Relaxed structures from a DFT study of these cases:
- bulk polar (Pca21) ZrO2; stress-free
- bulk fluorite-type CoSi2; stress-free
- a shorted capacitor of polar (Pca21) ZrO2 (001) between Co-ended CoSi2(001) electrodes; 8 cation planes thick, fluorite-type CoSi2 strained to fit the film, abrupt single-domain model

They can include metastable forms, forms that only their symmetry keeps from distorting, and reference structures, such as a clean host or a free molecule. Many lattices were held, and may come from another functional. Learned potentials proposed many of the starting structures, and made any amorphous part.

A periodic stack of film and electrode (8 Co, 32 O, 12 Si and 16 Zr atoms), relaxed in r2SCAN+rVV10 with its third lattice vector free:
68
Lattice="0 5.0591 0 -5.2694 0 0 -0.0048 0.0055 29.8733" pbc="T T T"
Zr -2.837 2.678 0.017
Zr -0.202 4.889 0.02
O -1.98 0.904 0.568
O -4.614 1.604 0.567
O -1.292 3.57 1.263
O -3.926 3.995 1.264
Zr -5.136 2.589 2.546
Zr -2.501 4.973 2.547
O -0.703 0.851 3.131
O -3.339 1.651 3.132
O -1.418 3.565 3.78
O -4.052 3.996 3.78
Zr -2.835 2.612 5.084
Zr -0.2 4.947 5.085
O -2.005 0.85 5.651
O -4.639 1.65 5.652
O -1.289 3.562 6.319
O -3.923 3.996 6.319
Zr -5.136 2.605 7.615
Zr -2.502 4.952 7.615
O -0.694 0.843 8.175
O -3.329 1.656 8.175
O -1.413 3.56 8.852
O -4.047 3.998 8.852
Zr -2.839 2.606 10.143
Zr -0.204 4.952 10.143
O -2.024 0.827 10.677
O -4.659 1.671 10.677
O -1.298 3.553 11.387
O -3.933 4.005 11.387
Zr -5.127 2.603 12.66
Zr -2.492 4.957 12.66
O -0.643 0.787 13.125
O -3.277 1.714 13.125
O -1.384 3.537 13.92
O -4.018 4.024 13.92
Zr -2.854 2.592 15.137
Zr -0.22 4.97 15.137
O -2.147 0.688 15.426
O -4.781 1.814 15.427
O -1.357 3.509 16.465
O -3.992 4.053 16.464
O -0.506 0.618 17.475
O -3.138 1.889 17.48
Zr -5.127 2.534 17.502
Zr -2.495 5.031 17.498
Co -0.181 0.025 19.245
Co -2.806 2.502 19.245
Si -4.127 3.798 20.544
Si -1.492 3.791 20.534
Si -4.134 1.264 20.614
Si -1.495 1.269 20.632
Co -0.169 2.547 21.987
Co -2.804 5.046 21.984
Si -4.122 1.264 23.325
Si -1.491 1.27 23.342
Si -4.123 3.799 23.365
Si -1.487 3.796 23.359
Co -0.17 0.062 24.766
Co -2.816 2.473 24.766
Si -4.133 3.791 25.964
Si -1.5 3.802 25.962
Si -4.135 1.272 26.294
Si -1.499 1.262 26.28
Co -0.195 2.744 27.488
Co -2.828 4.85 27.489
O -1.552 3.739 28.61
O -4.186 3.847 28.611
